Relaxed structures: Pnnm FeP2(101) on I-4 Cu2ZnSnSe4(100)

2 cells of FeP2(101) on 1 of Cu2ZnSnSe4(100), with [010] along [010]; the film is strained by +1.0% and +0.9% in the plane and −0.1% along its normal. The learned potential PET-MAD placed the film on the substrate, for up to three pairs of terminations. DFT then relaxed up to 6 Å on each side of the interface, with the rest of the substrate held and the rest of the film rigid, and the same atoms of each slab alone.

The interface (16 Cu, 40 Fe, 80 P, 32 Se, 8 Sn and 8 Zn atoms), relaxed in r2SCAN+rVV10:
184
Lattice="5.6784 0 0 0 11.3305 0 0 0 60.48" pbc="T T F"
Se 0.955 10.595 7.52
Se 4.841 0.908 7.647
Sn 0.591 3.031 8.73
Zn 2.81 0.097 9.032
Cu 0.47 9.152 9.25
Cu 2.75 5.533 9.893
Se 1.232 7.155 10.315
Se 4.369 4.069 10.426
Se 4.255 9.961 10.402
Se 1.506 1.418 10.6
Zn 5.605 5.606 11.845
Cu 5.67 11.322 11.815
Cu 2.875 2.86 11.892
Sn 2.828 8.493 11.902
Se 4.205 1.359 13.194
Se 1.518 4.307 13.239
Se 1.321 9.972 13.346
Se 4.312 7.024 13.39
Zn 2.839 0 14.712
Sn 0 2.833 14.712
Cu 2.839 5.665 14.712
Cu 0 8.498 14.712
Se 1.366 7.024 16.033
Se 4.357 9.972 16.078
Se 1.473 1.359 16.23
Se 4.161 4.307 16.185
Cu 0 0 17.551
Cu 2.839 2.833 17.551
Zn 0 5.665 17.551
Sn 2.839 8.498 17.551
Se 4.205 1.359 18.873
Se 1.518 4.307 18.917
Se 1.321 9.972 19.024
Se 4.312 7.024 19.069
Zn 2.839 0 20.39
Sn 0 2.833 20.39
Cu 2.839 5.665 20.39
Cu 0 8.498 20.39
Se 1.366 7.024 21.712
Se 4.357 9.972 21.757
Se 1.473 1.359 21.908
Se 4.161 4.307 21.863
Cu 0 0 23.23
Cu 2.839 2.833 23.23
Zn 0 5.665 23.23
Sn 2.839 8.498 23.23
Se 4.205 1.359 24.551
Se 1.518 4.307 24.596
Se 4.373 7.075 24.735
Se 1.349 10.058 24.687
Cu 2.986 5.578 26.007
Zn 2.864 0.029 26.122
Sn 0.122 2.689 26.069
Cu 5.535 8.741 26.062
Se 1.526 7.272 26.999
Se 4.124 3.999 27.487
Se 4.269 10.091 27.611
Se 1.571 1.338 27.775
Zn 0.108 5.629 28.028
Sn 2.358 8.754 29.017
Cu 5.466 0.307 29.091
Se 1.851 4.684 29.394
Se 4.411 7.137 29.411
Cu 3.51 2.208 29.594
P 5.27 2.702 31.142
P 5.276 8.394 31.144
P 0.873 11.209 31.093
P 0.91 5.586 31.245
Fe 4.563 0.666 31.438
Fe 1.639 9.157 31.418
Fe 1.623 3.481 31.487
P 2.413 1.426 31.64
Fe 4.531 6.329 31.599
P 3.729 9.96 31.679
P 3.77 4.259 31.8
P 2.439 7.07 31.886
P 5.264 1.365 33.416
P 0.933 4.188 33.446
P 0.922 9.864 33.428
P 5.245 7.042 33.494
Fe 1.686 2.094 33.796
Fe 4.514 4.929 33.845
Fe 1.669 7.797 33.832
Fe 4.501 10.597 33.779
P 2.417 0.029 34.196
P 3.77 2.854 34.214
P 2.423 5.686 34.243
P 3.756 8.536 34.232
P 5.248 0.041 35.772
P 0.935 2.872 35.772
P 5.254 5.708 35.795
P 0.927 8.545 35.802
Fe 1.675 0.794 36.187
Fe 4.512 3.623 36.189
Fe 1.675 6.459 36.187
Fe 4.512 9.288 36.189
P 3.773 1.537 36.591
P 2.41 4.366 36.592
P 3.773 7.202 36.591
P 2.41 10.031 36.592
P 0.937 1.566 38.153
P 5.248 4.395 38.156
P 0.937 7.231 38.153
P 5.248 10.06 38.156
Fe 4.512 2.303 38.56
Fe 1.675 5.139 38.558
Fe 4.512 7.968 38.56
Fe 1.675 10.804 38.558
P 3.773 0.217 38.962
P 2.41 3.046 38.963
P 3.773 5.882 38.962
P 2.41 8.711 38.963
P 0.937 0.246 40.524
P 5.248 3.075 40.527
P 0.937 5.911 40.524
P 5.248 8.741 40.527
Fe 4.512 0.983 40.931
Fe 1.675 3.819 40.929
Fe 4.512 6.648 40.931
Fe 1.675 9.484 40.929
P 2.41 1.726 41.333
P 3.773 4.562 41.333
P 2.41 7.391 41.333
P 3.773 10.228 41.333
P 5.248 1.755 42.898
P 0.937 4.591 42.895
P 5.248 7.42 42.898
P 0.937 10.257 42.895
Fe 1.675 2.499 43.3
Fe 4.512 5.328 43.302
Fe 1.675 8.164 43.3
Fe 4.512 10.994 43.302
P 2.41 0.406 43.704
P 3.773 3.242 43.704
P 2.41 6.071 43.704
P 3.773 8.908 43.704
P 5.248 0.435 45.269
P 0.937 3.271 45.266
P 5.248 6.101 45.269
P 0.937 8.937 45.266
Fe 1.675 1.179 45.67
Fe 4.512 4.008 45.673
Fe 1.675 6.844 45.67
Fe 4.512 9.674 45.673
P 3.773 1.922 46.075
P 2.41 4.751 46.075
P 3.773 7.588 46.075
P 2.41 10.416 46.075
P 0.937 1.951 47.637
P 5.248 4.78 47.64
P 0.937 7.617 47.637
P 5.248 10.446 47.64
Fe 4.512 2.688 48.044
Fe 1.675 5.524 48.041
Fe 4.512 8.354 48.044
Fe 1.675 11.19 48.041
P 3.773 0.602 48.446
P 2.41 3.431 48.446
P 3.773 6.268 48.446
P 2.41 9.096 48.446
P 0.922 0.627 49.999
P 5.264 3.46 50.001
P 0.922 6.292 49.999
P 5.264 9.125 50.001
Fe 4.521 1.392 50.382
Fe 1.665 4.227 50.379
Fe 4.521 7.057 50.382
Fe 1.665 9.892 50.379
P 2.402 2.129 50.776
P 3.782 4.96 50.778
P 2.402 7.795 50.776
P 3.782 10.626 50.778
P 5.273 2.107 52.537
P 0.914 4.941 52.536
P 5.273 7.772 52.537
P 0.914 10.606 52.536
Fe 4.459 0.034 52.671
Fe 1.729 2.867 52.672
Fe 4.459 5.699 52.671
Fe 1.729 8.533 52.672
P 2.464 0.843 53.007
P 3.723 3.673 53.012
P 2.464 6.508 53.007
P 3.723 9.338 53.012

The strained slab of Pnnm FeP2(101) alone (40 Fe and 80 P atoms), relaxed in r2SCAN+rVV10:
120
Lattice="5.6784 0 0 0 11.3305 0 0 0 35.84" pbc="T T F"
P 5.305 2.699 6.986
P 0.887 5.532 6.986
P 5.305 8.364 6.986
P 0.887 11.197 6.986
Fe 4.582 0.668 7.313
Fe 1.61 3.501 7.313
Fe 4.582 6.334 7.313
Fe 1.611 9.166 7.313
P 2.432 1.42 7.534
P 3.76 4.253 7.534
P 2.432 7.085 7.534
P 3.76 9.918 7.534
P 5.263 1.387 9.241
P 0.929 4.219 9.241
P 5.263 7.052 9.241
P 0.929 9.885 9.241
Fe 1.688 2.116 9.619
Fe 4.505 4.948 9.62
Fe 1.688 7.781 9.619
Fe 4.505 10.613 9.62
P 2.425 0.042 10.025
P 3.768 2.875 10.024
P 2.425 5.708 10.025
P 3.768 8.54 10.024
P 5.252 0.054 11.588
P 0.938 2.886 11.586
P 5.252 5.719 11.588
P 0.938 8.551 11.586
Fe 1.678 0.805 11.992
Fe 4.514 3.634 11.994
Fe 1.678 6.47 11.992
Fe 4.514 9.3 11.994
P 3.776 1.548 12.396
P 2.413 4.377 12.397
P 3.776 7.214 12.396
P 2.413 10.042 12.397
P 0.94 1.577 13.958
P 5.251 4.406 13.961
P 0.94 7.242 13.958
P 5.251 10.072 13.961
Fe 4.514 2.314 14.365
Fe 1.678 5.15 14.363
Fe 4.514 7.98 14.365
Fe 1.678 10.816 14.363
P 3.776 0.228 14.767
P 2.413 3.057 14.768
P 3.776 5.894 14.767
P 2.413 8.722 14.768
P 0.94 0.257 16.329
P 5.251 3.086 16.332
P 0.94 5.923 16.329
P 5.251 8.752 16.332
Fe 4.514 0.994 16.736
Fe 1.678 3.83 16.734
Fe 4.514 6.66 16.736
Fe 1.678 9.496 16.734
P 2.413 1.737 17.138
P 3.776 4.574 17.138
P 2.413 7.402 17.138
P 3.776 10.239 17.138
P 5.251 1.766 18.703
P 0.94 4.603 18.7
P 5.251 7.432 18.703
P 0.94 10.268 18.7
Fe 1.678 2.51 19.105
Fe 4.514 5.34 19.107
Fe 1.678 8.176 19.105
Fe 4.514 11.005 19.107
P 2.413 0.417 19.509
P 3.776 3.254 19.509
P 2.413 6.082 19.509
P 3.776 8.919 19.509
P 5.251 0.446 21.074
P 0.94 3.283 21.071
P 5.251 6.112 21.074
P 0.94 8.948 21.071
Fe 1.678 1.19 21.475
Fe 4.514 4.02 21.478
Fe 1.678 6.856 21.475
Fe 4.514 9.685 21.478
P 3.776 1.934 21.88
P 2.413 4.762 21.88
P 3.776 7.599 21.88
P 2.413 10.427 21.88
P 0.94 1.962 23.442
P 5.251 4.792 23.445
P 0.94 7.628 23.442
P 5.251 10.457 23.445
Fe 4.514 2.7 23.849
Fe 1.678 5.536 23.846
Fe 4.514 8.365 23.849
Fe 1.678 11.201 23.846
P 3.776 0.614 24.25
P 2.413 3.442 24.251
P 3.776 6.279 24.25
P 2.413 9.107 24.251
P 0.924 0.638 25.804
P 5.267 3.471 25.806
P 0.924 6.303 25.804
P 5.267 9.137 25.806
Fe 4.524 1.403 26.187
Fe 1.668 4.238 26.184
Fe 4.524 7.069 26.187
Fe 1.668 9.903 26.184
P 2.405 2.14 26.581
P 3.785 4.972 26.583
P 2.405 7.806 26.581
P 3.785 10.637 26.583
P 5.276 2.118 28.342
P 0.917 4.952 28.34
P 5.276 7.783 28.342
P 0.917 10.617 28.34
Fe 4.462 0.045 28.476
Fe 1.732 2.878 28.477
Fe 4.462 5.71 28.476
Fe 1.732 8.544 28.477
P 2.467 0.854 28.812
P 3.726 3.684 28.817
P 2.467 6.519 28.812
P 3.726 9.349 28.817

The interface (16 Cu, 40 Fe, 80 P, 32 Se, 8 Sn and 8 Zn atoms), relaxed in r2SCAN+rVV10:
184
Lattice="5.6784 0 0 0 11.3305 0 0 0 60.48" pbc="T T F"
Se 4.395 1.289 7.234
Se 1.311 4.441 7.157
Sn 0.035 2.936 8.62
Cu 2.566 5.009 8.947
Zn 3.072 0.709 9.005
Cu 0.001 8.505 9.856
Se 1.52 6.89 10.153
Se 4.139 10.083 10.197
Se 1.338 1.431 10.389
Se 4.228 4.235 10.357
Cu 2.819 2.809 11.69
Zn 5.675 5.664 11.697
Sn 2.82 8.485 11.732
Cu 5.63 11.252 11.691
Se 4.205 1.359 13.039
Se 1.518 4.307 13.083
Se 4.312 7.024 13.235
Se 1.321 9.972 13.19
Zn 2.839 0 14.556
Sn 0 2.833 14.556
Cu 2.839 5.665 14.556
Cu 0 8.498 14.556
Se 1.366 7.024 15.878
Se 4.357 9.972 15.923
Se 4.161 4.307 16.029
Se 1.473 1.359 16.074
Cu 0 0 17.395
Cu 2.839 2.833 17.395
Zn 0 5.665 17.395
Sn 2.839 8.498 17.395
Se 4.205 1.359 18.717
Se 1.518 4.307 18.762
Se 4.312 7.024 18.913
Se 1.321 9.972 18.868
Zn 2.839 0 20.235
Sn 0 2.833 20.235
Cu 2.839 5.665 20.235
Cu 0 8.498 20.235
Se 1.366 7.024 21.556
Se 4.357 9.972 21.601
Se 4.161 4.307 21.708
Se 1.473 1.359 21.752
Cu 0 0 23.074
Cu 2.839 2.833 23.074
Zn 0 5.665 23.074
Sn 2.839 8.498 23.074
Se 4.205 1.359 24.395
Se 1.518 4.307 24.44
Se 1.248 9.937 24.52
Se 4.259 6.948 24.595
Zn 2.678 0.105 25.82
Sn 5.598 2.918 25.925
Cu 5.64 8.398 25.888
Cu 2.87 5.555 26.064
Se 4.183 9.96 27.003
Se 1.452 7.142 27.245
Se 1.608 1.621 27.432
Se 4.283 4.322 27.617
Cu 5.574 0.185 27.937
Sn 2.867 8.708 28.883
Cu 3.044 2.83 29.068
Zn 0.689 5.909 29.167
Se 4.065 6.425 29.599
Se 0.672 10.218 29.73
P 2.871 2.868 31.291
P 1.479 5.685 31.39
P 1.527 0.054 31.522
P 2.798 8.527 31.555
Fe 3.557 0.809 31.865
Fe 0.81 3.638 31.885
Fe 3.58 6.452 31.87
Fe 0.775 9.295 31.942
P 5.661 1.587 32.079
P 4.342 4.371 32.094
P 0.012 7.231 32.147
P 4.34 10.077 32.167
P 2.847 1.509 33.765
P 1.506 4.334 33.773
P 2.847 7.166 33.809
P 1.49 10.01 33.834
Fe 0.74 2.228 34.153
Fe 3.608 5.07 34.171
Fe 0.745 7.901 34.202
Fe 3.595 10.747 34.193
P 0.002 0.169 34.592
P 4.336 3.005 34.558
P 0.015 5.836 34.571
P 4.337 8.666 34.592
P 2.854 0.199 36.143
P 1.489 3.024 36.126
P 2.856 5.856 36.136
P 1.494 8.693 36.148
Fe 0.754 0.94 36.549
Fe 3.596 3.776 36.547
Fe 0.754 6.606 36.549
Fe 3.596 9.441 36.547
P 4.331 1.683 36.951
P 0.015 4.52 36.951
P 4.331 7.348 36.951
P 0.015 10.185 36.951
P 1.49 1.712 38.516
P 2.858 4.548 38.513
P 1.49 7.378 38.516
P 2.858 10.214 38.513
Fe 3.596 2.456 38.917
Fe 0.754 5.286 38.92
Fe 3.596 8.122 38.917
Fe 0.754 10.951 38.92
P 4.331 0.363 39.322
P 0.015 3.2 39.322
P 4.331 6.028 39.322
P 0.015 8.865 39.322
P 1.49 0.392 40.887
P 2.858 3.228 40.884
P 1.49 6.058 40.887
P 2.858 8.894 40.884
Fe 3.596 1.136 41.288
Fe 0.754 3.966 41.291
Fe 3.596 6.802 41.288
Fe 0.754 9.631 41.291
P 0.015 1.88 41.693
P 4.331 4.708 41.693
P 0.015 7.545 41.693
P 4.331 10.373 41.693
P 2.858 1.908 43.255
P 1.49 4.738 43.258
P 2.858 7.574 43.255
P 1.49 10.403 43.258
Fe 0.754 2.646 43.662
Fe 3.596 5.482 43.659
Fe 0.754 8.311 43.662
Fe 3.596 11.147 43.659
P 0.015 0.56 44.064
P 4.331 3.388 44.064
P 0.015 6.225 44.064
P 4.331 9.053 44.064
P 2.858 0.589 45.626
P 1.49 3.418 45.629
P 2.858 6.254 45.626
P 1.49 9.083 45.629
Fe 0.754 1.326 46.033
Fe 3.596 4.162 46.03
Fe 0.754 6.991 46.033
Fe 3.596 9.827 46.03
P 4.331 2.068 46.435
P 0.015 4.905 46.434
P 4.331 7.733 46.435
P 0.015 10.57 46.434
P 1.49 2.098 48
P 2.858 4.934 47.997
P 1.49 7.763 48
P 2.858 10.599 47.997
Fe 0.754 0.006 48.404
Fe 3.596 2.842 48.401
Fe 0.754 5.671 48.404
Fe 3.596 8.507 48.401
P 4.331 0.748 48.806
P 0.015 3.585 48.805
P 4.331 6.413 48.806
P 0.015 9.25 48.805
P 1.506 0.777 50.361
P 2.842 3.61 50.359
P 1.506 6.443 50.361
P 2.842 9.275 50.359
Fe 3.586 1.544 50.739
Fe 0.763 4.374 50.742
Fe 3.586 7.209 50.739
Fe 0.763 10.04 50.742
P 0.025 2.278 51.138
P 4.322 5.112 51.136
P 0.025 7.943 51.138
P 4.322 10.777 51.136
P 2.835 2.258 52.895
P 1.516 5.089 52.897
P 2.835 7.923 52.895
P 1.516 10.755 52.897
Fe 3.65 0.184 53.031
Fe 0.701 3.016 53.031
Fe 3.65 5.85 53.031
Fe 0.701 8.681 53.031
P 5.643 0.99 53.371
P 4.385 3.825 53.367
P 5.643 6.655 53.371
P 4.385 9.491 53.367
